Relaxed surfaces of MnFeRu2Ga2 (P-3m1)

Miller indices refer to the conventional cell with roughly a = 4.2 Å, c = 5.2 Å. A slab's termination, or an adsorbate's site, needn't be the most stable one. Unless it was free, the lattice is the bulk crystal's, which may come from another functional.

A (0001) slab (6 Fe, 12 Ga, 6 Mn and 12 Ru atoms), relaxed in r2SCAN:
36
Lattice="4.2702 0 0 0 7.3623 0 0 0 29.7521" pbc="T T F"
Fe 2.135 3.733 7.518
Ga 0 2.34 8.021
Ga 2.135 6.304 8.126
Ru 0 4.849 8.747
Ru 2.135 1.406 8.918
Mn 0 0.023 9.466
Mn 2.135 3.796 9.985
Ru 0 2.498 10.698
Ru 2.135 6.283 10.753
Ga 0 4.98 11.28
Ga 2.135 1.382 11.414
Fe 0 0.127 12.157
Fe 2.135 3.888 12.448
Ga 0 2.625 13.25
Ga 2.135 6.396 13.319
Ru 0 5.121 13.88
Ru 2.135 1.482 13.971
Mn 0 0.208 14.786
Mn 2.135 3.931 14.968
Ru 0 2.658 15.783
Ru 2.135 6.38 15.873
Ga 0 5.105 16.435
Ga 2.135 1.514 16.503
Fe 0 0.251 17.306
Fe 2.135 4.012 17.597
Ga 0 2.757 18.339
Ga 2.135 6.522 18.474
Ru 0 5.219 19.001
Ru 2.135 1.642 19.055
Mn 0 0.343 19.768
Mn 2.135 4.117 20.287
Ru 0 2.734 20.836
Ru 2.135 6.653 21.007
Ga 0 5.198 21.628
Ga 2.135 1.799 21.733
Fe 0 0.407 22.236

A (0001) slab (6 Fe, 12 Ga, 6 Mn and 12 Ru atoms), relaxed in r2SCAN with the first 12 atoms held:
36
Lattice="4.2702 0 0 0 7.3623 0 0 0 28.7821" pbc="T T F"
Ga 0 2.673 12.321
Ga 2.135 6.354 12.321
Ru 2.135 1.464 12.951
Ru 0 5.145 12.951
Mn 0 0.229 13.906
Mn 2.135 3.91 13.906
Ru 0 2.676 14.861
Ru 2.135 6.357 14.861
Ga 2.135 1.466 15.491
Ga 0 5.147 15.491
Fe 0 0.286 16.461
Fe 2.135 3.968 16.461
Ga 0 2.57 7.272
Ga 2.135 6.251 7.272
Ru 2.135 1.334 7.947
Ru 0 5.016 7.947
Mn 0 0.104 8.629
Mn 2.135 3.785 8.629
Ru 0 2.565 9.809
Ru 2.135 6.246 9.809
Ga 2.135 1.349 10.396
Ga 0 5.03 10.396
Fe 0 0.16 11.291
Fe 2.135 3.842 11.291
Ga 0 2.791 17.476
Ga 2.135 6.472 17.476
Ru 2.135 1.577 18.057
Ru 0 5.258 18.057
Mn 0 0.339 18.966
Mn 2.135 4.02 18.966
Ru 0 2.769 20.039
Ru 2.135 6.45 20.039
Ga 2.135 1.551 20.663
Ga 0 5.232 20.663
Fe 0 0.336 21.357
Fe 2.135 4.017 21.357

A (11-20) slab (6 Fe, 12 Ga, 6 Mn and 12 Ru atoms), relaxed in r2SCAN:
36
Lattice="5.112 0 0 -0.165 7.3604 0 0 0 25.0954" pbc="T T F"
Ga 1.325 2.364 6.939
Ga 3.622 4.997 6.939
Mn 0 0 7.142
Fe 2.556 0 7.338
Ru 3.882 2.504 7.349
Ru 1.065 4.857 7.349
Fe 2.473 3.68 9.146
Ru 0.929 1.251 9.264
Ru 4.018 6.11 9.264
Ga 3.505 1.215 9.443
Mn -0.082 3.68 9.368
Ga 1.442 6.146 9.443
Mn 0 0 11.42
Ga 1.539 2.482 11.4
Ga 3.408 4.879 11.4
Fe 2.556 0 11.543
Ru 4.112 2.435 11.552
Ru 0.835 4.925 11.552
Ru 0.918 1.245 13.544
Ru 4.029 6.116 13.544
Fe 2.473 3.68 13.553
Ga 3.49 1.198 13.695
Mn -0.082 3.68 13.676
Ga 1.457 6.162 13.695
Mn 0 0 15.728
Ga 1.524 2.465 15.653
Ga 3.423 4.895 15.653
Ru 4.101 2.43 15.832
Ru 0.846 4.931 15.832
Fe 2.556 0 15.948
Ru 1.147 1.177 17.746
Ru 3.8 6.184 17.746
Fe 2.473 3.68 17.758
Mn -0.082 3.68 17.954
Ga 3.705 1.316 18.157
Ga 1.242 6.044 18.157

A (01-12) slab (6 Fe, 12 Ga, 6 Mn and 12 Ru atoms), relaxed in r2SCAN:
36
Lattice="4.2702 0 0 0 8.8684 0 0 0 25.2527" pbc="T T F"
Ga 0 6.064 6.998
Mn 0 0.007 7.237
Ga 0 2.895 7.205
Ru 2.135 1.625 7.407
Fe 2.135 4.562 7.402
Ru 2.135 7.252 7.551
Ru 0 4.569 9.241
Ga 2.135 0.114 9.408
Ru 0 1.483 9.441
Fe 0 7.457 9.358
Mn 2.135 2.977 9.505
Ga 2.135 5.922 9.668
Ga 0 3.115 11.355
Mn 0 6.014 11.493
Ga 0 0.066 11.592
Fe 2.135 1.594 11.629
Ru 2.135 7.576 11.573
Ru 2.135 4.433 11.71
Ru 0 1.741 13.542
Fe 0 4.58 13.623
Ga 2.135 6.107 13.66
Ru 0 7.466 13.679
Mn 2.135 0.16 13.759
Ga 2.135 3.059 13.898
Ga 0 0.252 15.584
Mn 0 3.197 15.748
Ru 2.135 4.69 15.811
Ga 0 6.06 15.844
Fe 2.135 7.585 15.894
Ru 2.135 1.605 16.012
Ru 0 7.79 17.701
Fe 0 1.612 17.85
Ru 0 4.548 17.845
Ga 2.135 3.279 18.047
Mn 2.135 6.167 18.016
Ga 2.135 0.11 18.254

A (10-10) slab (8 Fe, 16 Ga, 8 Mn and 16 Ru atoms, net moment 0.4 μB), relaxed in r2SCAN with the first 20 atoms held:
48
Lattice="5.112 0 0 0 8.5403 0 0 0 29.1954" pbc="T T F"
Ru 4.103 0 12.114
Ru 4.103 4.27 12.114
Ga 1.53 0 12.168
Ga 1.53 4.27 12.168
Fe 2.473 2.135 13.369
Mn 5.029 2.135 13.369
Fe 2.473 6.405 13.369
Mn 5.029 6.405 13.369
Ru 0.844 0 14.625
Ga 3.417 0 14.57
Ru 0.844 4.27 14.625
Ga 3.417 4.27 14.57
Ga 1.448 2.135 15.848
Ru 4.02 2.135 15.794
Ga 1.448 6.405 15.848
Ru 4.02 6.405 15.794
Fe 2.391 0 17.05
Mn 4.947 0 17.05
Fe 2.391 4.27 17.05
Mn 4.947 4.27 17.05
Ga 3.958 0 7.18
Ru 1.423 0 7.524
Ga 1.388 2.316 8.391
Ga 1.388 6.224 8.391
Ru 3.944 2.099 8.523
Ru 3.944 6.441 8.523
Mn 0.03 4.27 9.614
Fe 2.607 4.27 9.615
Fe 2.542 0 9.659
Mn 5.109 0 9.694
Ru 0.873 2.149 10.946
Ga 3.447 2.131 10.936
Ru 0.873 6.392 10.946
Ga 3.447 6.409 10.936
Ga 3.378 2.139 18.209
Ga 3.378 6.402 18.209
Ru 0.79 2.033 18.331
Ru 0.79 6.507 18.331
Ga 1.347 4.27 19.311
Ru 3.819 0 19.503
Ru 3.971 4.27 19.501
Ga 1.28 0 19.881
Fe 2.389 2.308 20.569
Fe 2.389 6.232 20.569
Mn 4.905 2.073 20.836
Mn 4.905 6.467 20.836
Ru 1.063 4.27 21.706
Ga 3.608 4.27 22.036
